Relaxed crystal structures

Sc3CAs (Cmcm), relaxed in r2SCAN+rVV10:
{"group": "Cmcm", "cell": {"a": 3.541, "b": 11.231, "c": 8.631}, "sites": [["Sc", "4c", 0, 0.0601, 0.25], ["Sc", "8f", 0, 0.3729, 0.0548], ["C", "4a", 0, 0, 0], ["As", "4c", 0, 0.7464, 0.25]]}

Ho2Cu4As5 (I4/mmm), relaxed in r2SCAN+rVV10:
{"group": "I4/mmm", "cell": {"a": 3.899, "c": 25.045}, "sites": [["Ho", "4e", 0, 0, 0.1589], ["Cu", "8g", 0, 0.5, 0.0574], ["As", "2a", 0, 0, 0], ["As", "4d", 0, 0.5, 0.25], ["As", "4e", 0, 0, 0.3823]]}

Ca4SiAs (P4/mmm), relaxed in r2SCAN+rVV10:
{"group": "P4/mmm", "cell": {"a": 4.977, "c": 7.013}, "sites": [["Ca", "4i", 0, 0.5, 0.2463], ["Si", "1a", 0, 0, 0], ["As", "1d", 0.5, 0.5, 0.5]]}

Ca4SiAs (I4mm), relaxed in r2SCAN+rVV10:
{"group": "I4mm", "cell": {"a": 4.521, "c": 16.038}, "sites": [["Ca", "4b", 0, 0.5, 0], ["Ca", "2a", 0, 0, 0.3155], ["Ca", "2a", 0, 0, 0.6806], ["Si", "2a", 0, 0, 0.129], ["As", "2a", 0, 0, 0.8677]]}

Ni5SnAs2 (Immm), relaxed in r2SCAN+rVV10:
{"group": "Immm", "cell": {"a": 3.679, "b": 5.174, "c": 11.139}, "sites": [["Ni", "2a", 0, 0, 0], ["Ni", "8l", 0, 0.2587, 0.3782], ["Sn", "2d", 0.5, 0, 0.5], ["As", "4i", 0, 0, 0.2089]]}

Ni5SnAs2 (I4/mmm), relaxed in r2SCAN+rVV10:
{"group": "I4/mmm", "cell": {"a": 3.601, "c": 18.568}, "sites": [["Sn", "2a", 0, 0, 0], ["Ni", "2b", 0, 0, 0.5], ["Ni", "8g", 0, 0.5, 0.1026], ["As", "4e", 0, 0, 0.3197]]}
